Relaxed structures: amorphous SiO2/HfO2 with an oxide layer of 50% Al and 50% Te

Each slab has the added oxide between SiO2 below and HfO2 above. Learned potentials melted, quenched and relaxed it. DFT then relaxed only its middle, for up to 12 steps.

A slab (Al4Hf24O110Si24Te4), relaxed in r2SCAN:
166
Lattice="10.5 0 0 0 10.5 0 0 0 29" pbc="T T F"
O 2.17 0.05 5.094
O 4.675 0.869 5.119
O 9.89 1.242 5.053
O 7.197 1.579 5.296
O 4.207 8.718 5.456
O 5.341 3.475 5.574
Si 0.76 0.581 5.747
Si 3.661 10.243 5.724
Si 5.706 1.906 5.839
O 4.379 6.017 5.833
O 2.787 3.875 5.936
Si 8.631 1.666 6.047
Si 4.265 4.461 6.288
Si 4.683 7.5 6.446
O 0.191 9.733 6.453
O 8.65 3.185 6.636
O 0.354 4.46 6.604
O 1.183 1.843 6.672
O 6.298 7.531 6.708
Si 1.56 3.396 6.883
O 8.454 5.859 7.011
Si 9.352 4.511 7.239
O 8.646 0.603 7.289
O 3.704 10.429 7.349
O 5.608 1.663 7.456
Si 7.62 7.162 7.595
O 8.622 8.437 7.592
Si 9.533 9.768 7.596
O 3.813 7.754 7.802
O 4.452 4.374 7.913
Si 4.726 0.668 8.379
O 2.054 3.38 8.428
O 9.582 4.357 8.836
O 10.205 9.942 9.024
Si 3.38 4.21 9.101
O 7.257 6.845 9.147
O 5.609 10.088 9.164
O 3.608 1.239 9.442
Si 3.548 7.348 9.365
O 3.131 5.775 9.547
O 0.17 6.628 9.687
O 2.25 8.14 9.95
Si 10.048 5.186 10.1
O 4.198 3.517 10.316
O 6.435 4.685 10.346
O 4.825 7.871 10.271
Si 7.274 6.039 10.546
Si 5.232 9.436 10.62
Si 10.321 10.262 10.589
O 1.264 0.52 10.753
Si 2.881 0.759 10.827
O 6.517 2.016 10.835
Si 0.965 7.569 10.752
Si 5.673 3.425 11.023
O 0.579 4.36 11.023
O 8.757 5.534 11
O 8.948 0.504 11.092
O 0.058 8.801 11.31
O 3.85 10.022 11.275
O 6.511 9.915 11.514
Si 7.393 0.825 11.665
O 6.91 6.947 11.856
O 3.013 1.854 11.995
O 1.358 6.625 12.036
Si 1.056 5.053 12.428
O 5.518 3.759 12.594
O 2.393 4.277 12.895
O 7.528 1.321 13.154
Si 2.63 2.712 13.283
O 10.402 4.952 13.529
Te 7.715 6.312 13.571
O 1.17 2.246 13.876
Si 5.169 3.622 14.176
O 3.873 2.629 14.313
O 8.628 7.804 14.255
O 6.252 7.238 14.441
O 1.955 10.109 14.424
Te 1.873 8.263 14.741
O 4.741 5.061 14.761
Te 0.243 0.93 14.888
Al 7.496 1.477 14.922
O 6.484 3.053 14.941
Al 10.007 4.219 15.064
O 9.259 2.437 15.15
Al 7.31 8.619 15.253
O 7.567 10.276 15.291
O 8.477 5 15.495
O 3.496 7.84 15.597
Hf 5.029 6.54 16.021
O 0.695 4.667 16.248
O 0.769 8.474 16.247
O 1.053 1.461 16.429
O 6.388 8.055 16.698
Hf 7.586 3.779 16.797
O 7.017 1.831 16.95
O 6.108 5.097 17.061
O 9.332 3.57 18.026
Hf 0.581 4.963 18.139
O 1.918 6.737 18.087
O 2.154 10.057 18.146
O 9.739 6.539 18.242
O 4.549 6.672 18.201
O 9.862 10.498 18.218
Te 0.96 8.415 18.262
Hf 0.909 1.254 18.446
O 4.442 3.131 18.376
O 1.512 3.159 18.529
O 5.068 10.217 18.47
Hf 5.85 1.67 18.619
Hf 5.913 8.277 18.657
Al 5.729 5.087 18.847
O 6.898 3.675 19.003
O 7.668 8.787 19.305
O 6.836 6.424 19.365
O 7.495 1.308 19.776
Hf 8.662 3.135 19.882
Hf 3.127 3.216 19.861
Hf 3.219 6.637 19.851
Hf 8.719 6.866 19.859
Hf 3.478 10.171 19.855
Hf 8.84 10.283 19.87
O 2.255 1.297 19.997
O 2.064 5.034 19.95
O 2.223 8.428 19.983
O 10.036 1.589 20.268
O 9.604 4.948 20.332
O 4.642 4.989 20.296
O 4.724 8.404 20.349
O 4.707 1.462 20.388
O 9.89 8.501 20.416
O 3.496 3.22 22.006
O 8.747 3.213 22.002
O 3.489 6.729 22.01
O 8.74 6.723 22.003
O 3.487 10.227 22.007
O 8.737 10.224 22.001
O 0.774 3.221 22.194
O 6.024 3.222 22.194
O 0.767 6.723 22.201
O 6.016 6.724 22.204
O 0.765 10.224 22.201
O 6.015 10.223 22.203
Hf 4.902 1.474 22.489
Hf 10.152 1.473 22.486
Hf 4.907 4.971 22.491
Hf 10.158 4.969 22.485
Hf 4.9 8.475 22.495
Hf 10.152 8.474 22.487
Hf 2.24 3.221 23.589
Hf 7.491 3.218 23.585
Hf 2.238 6.723 23.592
Hf 7.49 6.721 23.588
Hf 2.236 10.225 23.591
Hf 7.488 10.222 23.587
O 1.088 1.477 24.016
O 3.531 1.474 23.964
O 6.34 1.475 24.015
O 8.781 1.468 23.96
O 1.094 4.971 24.015
O 3.534 4.972 23.96
O 6.346 4.97 24.015
O 8.785 4.968 23.953
O 1.088 8.474 24.015
O 3.529 8.479 23.967
O 6.341 8.473 24.018
O 8.781 8.473 23.958

A slab (Al4Hf24O110Si24Te4), relaxed in r2SCAN:
166
Lattice="10.5 0 0 0 10.5 0 0 0 29" pbc="T T F"
O 2.688 8.373 5.11
O 5.634 8.903 5.15
O 8.114 7.74 5.207
O 8.917 5.226 5.442
O 0.233 7.231 5.431
O 9.83 2.774 5.655
O 2.514 5.866 5.78
Si 4.132 8.754 5.812
O 1.936 1.716 5.93
O 7.098 3.295 5.859
Si 9.237 6.753 5.87
Si 1.753 7.309 5.957
Si 7.04 8.724 5.954
O 4.581 2.198 6.12
O 4.945 4.82 6.101
Si 8.638 3.799 6.155
O 7.721 10.191 6.173
O 3.812 10.216 6.42
O 10.269 0.332 6.526
Si 0.407 1.832 6.482
Si 5.612 3.394 6.524
Si 3.354 1.25 6.631
Si 3.883 5.871 6.675
O 4.424 7.41 6.7
Si 8.854 0.055 7.286
O 9.16 6.843 7.493
O 6.888 8.104 7.476
O 1.863 7.658 7.577
O 8.757 3.938 7.782
O 0.353 2.418 8.02
O 8.46 1.379 8.136
O 5.71 3.415 8.128
O 3.043 1.366 8.2
O 3.432 5.638 8.23
Si 8.254 7.881 8.347
O 9.001 9.326 8.33
Si 9.342 2.672 8.614
Si 2.546 6.866 8.855
Si 5.55 3.419 9.746
O 1.371 6.149 9.735
Si 3.21 1.657 9.771
O 7.792 7.461 9.799
O 3.432 7.82 9.805
O 3.995 3.045 10.026
O 9.198 2.815 10.205
O 6.598 2.336 10.345
O 1.711 1.64 10.4
O 4.067 0.558 10.616
O 5.861 4.779 10.579
Si 7.969 2.392 11.219
Si 0.84 6.425 11.227
O 9.788 6.832 11.221
Si 8.287 7.399 11.329
Si 3.488 7.711 11.435
O 0.053 10.257 11.454
Si 1.154 0.919 11.717
O 8.219 0.919 11.841
O 1.864 7.648 11.806
O 4.391 6.445 11.869
Si 5.8 5.633 11.959
O 7.147 6.535 12.071
O 8.363 8.836 12.051
O 4.207 8.974 12.089
Si 3.957 0.057 12.163
Si 9.155 10.207 12.317
O 7.875 3.464 12.403
O 1.061 5.439 12.459
O 2.406 0.374 12.604
O 0.363 2.007 12.656
O 5.04 0.767 13.152
O 5.751 4.867 13.427
Al 1.275 6.654 13.725
O 9.566 10.326 13.917
O 2.856 7.3 14.122
O 10.402 7.634 14.242
Hf 7.571 3.649 14.334
Te 0.412 1.859 14.54
O 1.825 3.142 14.482
O 6.789 1.871 14.807
O 9.442 2.892 14.833
O 3.805 9.717 14.805
O 8.405 5.343 14.954
Al 5.086 5.388 15.014
Te 5.262 0.779 15.1
Al 9.931 9.092 15.124
O 0.956 5.618 15.153
O 3.494 4.901 15.426
Si 1.993 4.403 15.493
O 5.226 7.115 15.505
Te 3.576 8.088 15.627
O 6.31 9.79 15.612
Hf 9.583 6.484 15.852
O 8.567 8.261 15.899
O 6.212 4.453 15.978
O 0.672 9.065 16.413
O 1.434 3.945 16.923
Hf 6.983 8.807 17.256
O 8.673 3.841 17.745
O 10.379 6.331 17.738
Hf 6.896 4.764 17.823
O 7.685 6.714 17.82
O 8.419 10.004 17.843
O 3.013 10.104 17.941
O 3.442 2.767 18.028
Te 1.86 1.552 18.2
O 2.475 6.755 18.17
Hf 1.47 8.699 18.19
O 5.945 10.43 18.199
O 6.253 2.931 18.473
Hf 1.338 5.035 18.556
O 5.179 8.155 18.737
O 0.617 0.058 18.92
Al 6.645 1.321 18.969
O 5.209 5.168 19.005
O 0.694 2.863 19.1
Hf 9.082 6.674 19.43
Hf 9.278 3.369 19.537
Hf 4.004 6.739 19.509
O 10.477 8.229 19.481
Hf 4.304 10.07 19.476
Hf 4.474 3.227 19.577
Hf 9.316 9.952 19.559
O 2.75 1.295 19.929
O 8.213 1.418 19.86
O 10.394 5.078 19.921
O 2.842 4.858 19.986
O 7.881 4.933 19.981
O 7.997 8.391 20.027
O 2.875 8.504 20.03
O 5.299 1.354 20.122
O 3.93 3.174 21.653
O 9.181 3.166 21.655
O 3.936 6.666 21.653
O 9.185 6.669 21.653
O 3.935 10.164 21.656
O 9.184 10.166 21.655
O 6.655 3.168 21.849
O 1.411 6.67 21.845
O 6.658 10.167 21.847
O 1.405 3.167 21.851
O 6.66 6.669 21.852
O 1.408 10.168 21.851
Hf 2.521 1.418 22.14
Hf 7.772 1.418 22.139
Hf 2.523 4.919 22.137
Hf 7.772 4.918 22.139
Hf 2.527 8.419 22.139
Hf 7.776 8.418 22.14
Hf 5.184 3.168 23.237
Hf 10.435 3.166 23.239
Hf 5.189 6.668 23.239
Hf 10.442 6.668 23.235
Hf 5.192 10.166 23.237
Hf 10.439 10.165 23.239
O 3.895 1.423 23.608
O 9.144 1.419 23.612
O 3.892 4.921 23.614
O 9.145 4.921 23.61
O 3.9 8.417 23.613
O 9.151 8.419 23.613
O 1.085 1.417 23.666
O 6.335 1.416 23.662
O 1.085 4.918 23.66
O 6.334 4.917 23.663
O 1.091 8.416 23.662
O 6.341 8.419 23.665

A slab (Al4Hf24O110Si24Te4), relaxed in r2SCAN:
166
Lattice="10.5 0 0 0 10.5 0 0 0 29" pbc="T T F"
O 8.064 9.692 5.193
O 6.904 7.275 5.434
O 8.141 2.042 5.634
O 1.685 6.778 5.704
O 9.667 7.594 5.709
O 1.143 9.414 5.698
O 4.306 6.373 5.831
Si 8.178 8.204 5.898
O 1.596 1.596 6.012
O 2.412 4.269 6.072
Si 8.206 0.493 6.188
Si 0.683 7.931 6.232
O 10.346 3.455 6.387
Si 2.838 5.842 6.358
Si 5.647 7.048 6.487
Si 0.858 0.258 6.58
Si 1.409 3.101 6.645
O 9.749 0.4 6.702
Si 8.802 3.103 6.711
O 8.108 4.556 6.886
O 5.395 8.51 7.216
O 6.993 0.261 7.283
O 7.948 8.412 7.519
O 6.148 6.028 7.635
O 0.767 7.976 7.862
O 2.857 6.079 7.952
Si 6.639 9.309 7.951
O 8.52 2.298 8.108
O 1.36 10.481 8.103
O 1.627 2.932 8.232
Si 7.375 5.182 8.203
O 8.537 6.006 9.019
Si 0.899 9.18 8.953
O 6.852 3.969 9.137
O 3.902 3.727 9.29
Si 2.204 6.6 9.388
Si 8.1 2.969 9.532
O 0.731 5.85 9.479
O 6.358 9.628 9.48
Si 2.454 3 9.629
O 2.084 8.218 9.716
Si 9.763 5.405 9.931
O 9.445 3.798 9.951
O 10.165 9.263 9.987
O 2.366 1.446 10.124
Si 4.452 4.807 10.406
O 3.231 5.936 10.49
O 5.663 5.93 10.546
O 7.402 2.212 10.789
O 1.943 3.76 10.962
Si 6.457 9.7 11.085
O 10.405 0.86 11.404
O 8.052 9.85 11.428
Si 9.665 9.894 11.404
Si 1.577 0.963 11.451
O 5.093 3.692 11.486
O 9.574 5.9 11.469
O 5.614 8.418 11.577
O 5.658 0.376 11.843
Si 6.538 3.075 11.921
Si 5.799 6.87 11.876
O 2.131 10.058 11.929
O 7.578 4.247 12.339
O 7.328 6.831 12.383
Si 8.364 5.635 12.497
Al 2.148 3.573 12.693
O 2.018 1.834 12.781
O 10.09 9.075 12.809
O 4.845 6.376 13.082
O 6.34 2.248 13.314
O 0.651 4.206 13.354
Al 2.622 0.095 13.543
Si 5.638 0.742 13.45
O 3.408 4.262 13.693
O 4.162 0.77 14.041
O 8.982 5.669 13.997
O 2.99 8.859 13.973
Si 4.182 5.518 14.288
Te 0.353 5.74 14.319
O 6.616 10.274 14.305
Te 10.022 9.794 14.603
O 1.144 0.184 14.672
O 2.961 6.403 15.014
O 7.413 7.68 15.308
O 5.283 5.363 15.487
Te 2.987 8.195 15.65
Al 6.527 9.12 15.585
Te 7.777 2.789 15.666
O 0.06 8.358 15.685
O 0.153 4.825 15.908
Al 6.862 6.169 15.893
O 4.888 8.375 15.927
O 6.226 1.856 16.135
O 7.663 4.592 16.137
O 8.749 2.511 17.315
O 6.661 9.642 17.358
O 3.797 3.265 17.604
O 6.449 6.561 17.642
O 9.228 10.166 17.602
O 1.211 6.734 17.714
O 9.19 6.71 17.702
O 3.918 6.72 17.794
O 1.229 10.229 17.776
O 4.113 10.244 17.794
Hf 5.037 1.629 17.9
O 0.864 3.124 17.874
Hf 10.466 5.093 17.887
Hf 10.366 8.424 17.954
Hf 10.406 1.306 18.13
O 6.245 3.318 18.117
Hf 5 4.947 18.107
Hf 5.078 8.416 18.114
Hf 7.774 10.084 19.109
Hf 2.428 3.211 19.219
O 8.869 4.732 19.193
Hf 7.793 6.613 19.226
Hf 7.778 3.051 19.295
Hf 2.489 6.728 19.29
Hf 2.594 10.243 19.267
O 8.904 8.422 19.446
O 6.367 1.217 19.488
O 8.949 1.357 19.549
O 3.621 1.55 19.456
O 3.601 4.918 19.539
O 3.632 8.476 19.562
O 1.136 1.399 19.744
O 1.098 5.002 19.662
O 1.095 8.423 19.665
O 6.392 8.395 19.671
O 6.32 5.121 19.753
O 2.252 3.18 21.359
O 7.508 3.176 21.367
O 2.257 6.675 21.359
O 7.507 6.67 21.364
O 2.252 10.173 21.358
O 7.502 10.179 21.366
O 4.978 3.176 21.552
O 10.228 3.18 21.563
O 4.98 6.676 21.561
O 10.229 6.679 21.556
O 4.976 10.178 21.561
O 10.222 10.176 21.551
Hf 0.838 1.426 21.839
Hf 0.843 4.93 21.844
Hf 6.095 4.925 21.847
Hf 0.842 8.43 21.841
Hf 6.09 8.427 21.847
Hf 6.093 1.428 21.85
Hf 3.505 3.175 22.943
Hf 3.504 6.675 22.947
Hf 8.758 6.676 22.949
Hf 3.502 10.176 22.946
Hf 8.756 10.175 22.948
Hf 8.756 3.177 22.954
O 2.205 1.426 23.312
O 7.458 1.43 23.326
O 2.207 4.931 23.322
O 7.459 4.926 23.325
O 2.209 8.428 23.316
O 7.461 8.426 23.317
O 4.647 1.43 23.371
O 9.9 1.422 23.367
O 4.649 4.922 23.366
O 9.902 4.931 23.372
O 4.65 8.425 23.372
O 9.903 8.429 23.369

A slab (Al4Hf24O110Si24Te4), relaxed in r2SCAN:
166
Lattice="10.5 0 0 0 10.5 0 0 0 29" pbc="T T F"
O 3.106 8.949 5.039
O 0.48 10.253 5.068
O 5.95 8.423 5.191
O 4.925 0.256 5.52
O 8.492 9.428 5.627
Si 4.584 9.181 5.717
O 8.967 1.576 5.769
Si 1.683 9.349 5.763
Si 9.61 0.079 5.947
O 7.892 6.78 5.866
Si 7.364 8.308 6.035
O 0.907 7.991 6.156
O 6.48 2.259 6.283
O 8.209 4.13 6.459
O 10.202 5.732 6.578
Si 5.309 1.259 6.724
Si 8.014 2.541 6.691
Si 8.597 5.654 6.809
O 3.987 2.076 7.093
O 2.145 10.183 7.074
Si 0.682 6.831 7.234
O 4.511 8.769 7.311
O 10.131 0.107 7.504
O 2.105 6.207 7.606
O 7.072 8.589 7.618
O 5.833 0.377 7.987
Si 1.116 0.447 8.068
O 1.533 2.036 8.053
O 8.243 2.182 8.263
Si 3.064 2.583 8.291
Si 5.747 9.278 8.257
O 3.358 4.165 8.358
O 8.265 6.064 8.359
O 0.012 7.313 8.639
Si 2.675 5.5 8.926
Si 9.243 6.714 9.424
O 1.345 10.289 9.507
O 3.498 1.922 9.667
O 5.696 9.034 9.814
Si 8.572 2.054 9.862
O 1.486 4.765 9.856
O 3.407 6.517 9.991
O 9.862 2.99 10.269
O 8.483 7.831 10.261
O 8.989 0.544 10.363
O 9.623 5.515 10.388
O 7.205 2.359 10.709
Si 0.17 4.358 10.716
Si 1.745 9.98 11.028
O 1.886 8.368 11.212
Si 3.349 1.832 11.26
Si 3.179 7.39 11.375
Si 5.707 9.16 11.423
O 3.096 0.239 11.502
O 4.741 2.38 11.803
O 4.363 8.374 11.81
Si 9.48 0.126 11.868
O 0.598 0.151 11.932
O 6.053 0.181 11.895
Si 6.246 1.823 11.912
O 2.153 2.685 11.932
Si 8.322 7.895 11.859
O 6.795 8.229 12.157
O 0.363 4.517 12.351
O 9.236 9.097 12.352
O 8.81 6.534 12.522
O 3.019 6.372 12.667
O 8.778 1.033 12.965
O 6.617 2.52 13.307
Te 1.563 3.602 13.61
O 0.368 2.27 13.898
O 8.535 4.207 13.89
Si 9.028 5.75 13.889
O 3.106 8.688 14.381
Al 9.429 1.494 14.514
Si 7.294 3.331 14.501
Te 3.1 6.881 14.56
O 10.367 6.058 14.766
O 7.999 6.572 14.878
Te 1.195 9.871 14.89
O 4.918 6.773 14.995
O 6.311 4.298 15.316
O 2.38 0.726 15.415
O 8.009 2.139 15.395
O 10.058 0.197 15.485
O 5.118 1.606 15.778
O 1.414 3.724 15.851
Te 6.384 0.285 16.007
Hf 6.472 6.12 16.102
O 1.205 8.758 16.426
Hf 9.438 6.69 16.51
Al 3.599 0.931 16.647
O 4.831 9.932 16.885
O 7.64 7.868 16.951
O 8.235 5.237 17.19
O 3.522 2.401 17.732
Hf 1.168 3.911 17.712
O 7.063 0.436 17.796
O 0.213 5.696 17.795
O 5.733 5.729 17.934
O 2.785 0.031 18.065
O 9.776 3.072 18.106
O 9.893 7.99 18.089
O 2.924 5.004 18.19
O 6.558 3.154 18.268
O 9.937 10.445 18.361
Al 8.217 3.873 18.507
Hf 4.699 3.95 18.488
Hf 8.189 9.142 18.526
Hf 1.176 9.216 18.47
Al 4.53 9.276 18.571
O 3.258 8.062 18.665
O 6.024 8.397 18.993
O 1.345 2.504 19.355
Hf 2.987 1.374 19.619
Hf 10.021 1.534 19.572
Hf 10.012 6.52 19.633
Hf 6.528 6.596 19.637
Hf 6.554 1.515 19.662
Hf 2.752 6.394 19.654
O 4.701 0.007 19.912
O 8.25 2.524 19.936
O 8.181 5.172 19.873
O 1.115 7.741 19.882
O 8.271 7.684 19.932
O 4.691 2.617 20.005
O 1.28 0.046 20.125
O 4.673 5.45 20.12
O 7.986 10.478 20.119
O 1.108 5.213 20.154
O 2.926 1.164 21.741
O 6.427 1.164 21.744
O 9.927 1.165 21.744
O 6.427 6.412 21.747
O 9.93 6.416 21.747
O 2.928 6.416 21.75
O 2.93 3.888 21.939
O 6.429 3.885 21.941
O 9.93 3.889 21.944
O 2.93 9.137 21.942
O 6.43 9.135 21.939
O 9.928 9.137 21.941
Hf 1.18 5.003 22.232
Hf 4.68 5.002 22.23
Hf 8.18 5 22.229
Hf 4.681 10.249 22.224
Hf 1.178 10.252 22.225
Hf 8.181 10.251 22.228
Hf 2.929 2.413 23.327
Hf 6.429 2.413 23.33
Hf 9.929 2.413 23.33
Hf 2.928 7.666 23.335
Hf 6.429 7.664 23.331
Hf 9.928 7.665 23.332
O 1.179 1.118 23.697
O 4.679 1.118 23.695
O 8.18 1.117 23.702
O 1.178 6.37 23.706
O 4.681 6.368 23.703
O 8.18 6.369 23.7
O 1.182 3.559 23.754
O 4.679 3.559 23.755
O 8.178 3.559 23.756
O 1.178 8.812 23.754
O 4.68 8.81 23.755
O 8.177 8.81 23.755

A slab (Al4Hf24O110Si24Te4), relaxed in r2SCAN:
166
Lattice="10.5 0 0 0 10.5 0 0 0 29" pbc="T T F"
O 5.563 3.87 5.133
O 8.309 4.967 5.147
O 2.836 3.386 5.367
O 0.028 6.51 5.407
O 0.514 9.245 5.522
O 0.252 3.848 5.63
O 1.137 1.319 5.825
Si 7.028 4.199 5.835
Si 9.777 5.136 5.869
O 6.629 0.207 6.027
O 9.182 0.542 6.046
O 7.637 2.713 6.043
Si 4.324 3.213 6.009
O 4.456 1.588 6.138
Si 1.472 2.885 6.104
Si 0.607 7.782 6.237
O 4.326 9.26 6.186
Si 0.201 0.11 6.358
Si 7.81 1.194 6.543
Si 5.103 0.162 6.579
O 2.194 7.564 6.555
O 6.644 5.121 7.13
Si 3.623 8.075 7.126
O 4.559 6.758 7.339
O 4.365 4.037 7.432
O 9.522 5.233 7.456
O 10.154 7.907 7.56
O 1.792 2.909 7.695
Si 5.218 5.362 7.898
O 0.399 10.289 7.979
O 7.838 1.337 8.145
O 5.194 0.178 8.187
O 3.38 8.829 8.551
Si 10.381 8.952 8.792
Si 9.595 4.868 9.005
Si 1.074 2.735 9.17
O 8.454 3.741 9.187
Si 4.511 9.704 9.295
O 10.19 1.87 9.382
Si 8.556 2.135 9.35
O 0.558 4.262 9.463
O 5.131 5.397 9.521
O 9.134 9.446 9.708
O 5.559 8.625 9.849
O 9.339 6.159 9.912
O 0.96 8.391 9.85
O 2.273 2.242 10.161
O 2.943 6.835 10.205
O 3.817 0.088 10.451
Te 3.507 5.08 10.529
O 7.621 1.797 10.636
O 4.92 2.449 10.791
Si 3.534 1.577 10.978
Si 1.709 7.577 11.034
O 6.917 6.75 11.187
Si 6.204 8.201 11.266
Si 8.882 9.366 11.33
Si 6.456 2.588 11.448
O 6.748 4.159 11.462
Si 9.708 6.428 11.483
O 0.827 6.289 11.588
O 7.289 9.375 11.552
O 9.46 7.961 11.842
O 9.538 0.009 12.242
Si 7.173 5.517 12.24
O 2.223 8.453 12.241
O 3.95 5.384 12.273
O 8.813 5.461 12.415
O 5.154 8.176 12.46
O 3.214 1.614 12.558
O 6.441 2.006 12.961
O 0.84 1.264 13.567
O 6.305 5.68 13.563
Si 10.188 0.106 13.757
Hf 4.51 6.786 13.789
Si 2.393 1.206 13.938
Al 1.994 8.727 13.977
O 0.352 9.216 14.21
Te 5.152 2.622 14.311
O 2.857 10.226 14.44
O 7.978 7.918 14.54
Te 6.741 9.281 14.468
O 2.794 7.366 14.731
O 9.134 0.633 14.83
O 5.276 0.945 15.067
O 5.199 8.355 15.12
O 2.927 2.094 15.179
O 4.711 5.837 15.548
O 6.331 3.417 15.578
O 7.883 5.535 15.903
Al 6.229 5.181 16.011
Te 9.277 6.72 16.101
O 7.201 9.912 16.19
Al 8.482 0.643 16.418
Hf 3.705 0.428 16.5
Hf 3.771 7.328 16.845
O 2.764 9.118 16.909
O 8.059 2.153 17.157
O 4.78 2.207 17.432
O 2.862 5.635 17.38
Al 6.511 2.92 17.487
O 8.509 7.755 17.491
O 9.911 5.695 17.578
O 5.817 4.646 17.725
O 5.619 7.416 17.721
O 5.212 10.222 17.792
O 2.279 0.883 17.883
O 8.813 10.39 17.991
Hf 7.002 9.088 18.189
Hf 3.715 3.844 18.253
O 1.825 3.786 18.671
O 3.175 7.588 18.923
Hf 2.011 9.274 18.907
O 0.585 7.666 19.095
O 6.715 2.404 19.216
Hf 1.826 5.979 19.221
Hf 8.562 1.432 19.283
Hf 9.169 6.554 19.338
Hf 5.126 1.053 19.398
O 10.202 2.412 19.378
Hf 5.848 6.224 19.395
Hf 1.585 1.874 19.54
O 7.286 7.704 19.651
O 3.693 2.454 19.755
O 3.928 5.183 19.788
O 7.453 5.195 19.792
O 0.599 10.413 19.816
O 6.998 10.389 19.808
O 3.586 10.199 19.905
O 0.089 5.255 19.973
O 1.956 1.066 21.484
O 5.46 1.064 21.483
O 8.959 1.068 21.484
O 1.965 6.316 21.497
O 5.463 6.316 21.497
O 8.966 6.321 21.503
O 1.96 3.79 21.688
O 5.463 3.789 21.686
O 8.962 3.793 21.692
O 1.964 9.037 21.681
O 5.462 9.034 21.681
O 8.963 9.039 21.689
Hf 0.213 4.907 21.985
Hf 3.712 4.904 21.977
Hf 7.212 4.907 21.982
Hf 0.214 10.155 21.965
Hf 3.713 10.153 21.963
Hf 7.211 10.152 21.967
Hf 1.959 2.314 23.072
Hf 5.46 2.314 23.07
Hf 8.959 2.315 23.073
Hf 1.966 7.57 23.079
Hf 5.463 7.568 23.08
Hf 8.965 7.572 23.085
O 0.207 1.02 23.441
O 3.71 1.021 23.435
O 7.209 1.02 23.44
O 0.21 3.461 23.506
O 3.71 3.462 23.501
O 7.209 3.462 23.505
O 0.22 6.274 23.46
O 3.715 6.273 23.452
O 7.213 6.273 23.457
O 0.217 8.717 23.499
O 3.714 8.718 23.5
O 7.211 8.716 23.501
